Relaxed surfaces of NaCaAs (P4/nmm)

Miller indices refer to the conventional cell with roughly a = 4.8 Å, c = 7.0 Å. A slab's termination, or an adsorbate's site, needn't be the most stable one. Unless it was free, the lattice is the bulk crystal's, which may come from another functional.

A (001) slab (4 As, 4 Ca and 4 Na atoms), relaxed in r2SCAN+rVV10 with the first 4 atoms held:
12
Lattice="4.9948 0 0 0 4.9948 0 0 0 27.7246" pbc="T T F"
As 1.249 1.249 11.797
Na 3.746 3.746 13.09
Na 1.249 1.249 14.635
As 3.746 3.746 15.928
Na 1.249 1.249 7.744
As 3.746 3.746 8.781
Ca 3.746 1.249 10.319
Ca 1.249 3.746 10.319
Ca 3.746 1.249 17.406
Ca 1.249 3.746 17.406
As 1.249 1.249 18.943
Na 3.746 3.746 19.98

A (101) slab (8 As, 8 Ca and 8 Na atoms), relaxed in r2SCAN+rVV10 with the first 10 atoms held:
24
Lattice="4.9948 0 0 0 8.7014 0 0 0 30.2219" pbc="T T F"
Ca 1.249 3.684 12.044
As 3.746 4.91 12.903
As 1.249 1.025 13.229
Ca 3.746 2.25 14.088
Na 3.746 7.234 14.532
Na 1.249 4.535 15.69
Ca 1.249 0.817 16.133
As 3.746 2.042 16.993
As 1.249 6.859 17.319
Ca 3.746 8.085 18.178
Ca 1.249 6.645 7.903
Na 1.249 1.364 8.408
As 3.746 7.924 8.676
As 1.249 4.098 9.217
Ca 3.746 5.198 9.917
Na 3.746 0.925 10.939
Na 1.249 7.11 11.83
Na 3.746 4.658 18.392
Na 1.249 2.143 19.283
Ca 1.249 6.571 20.305
As 3.746 7.671 21.005
As 1.249 3.845 21.546
Na 3.746 1.704 21.814
Ca 3.746 5.124 22.319
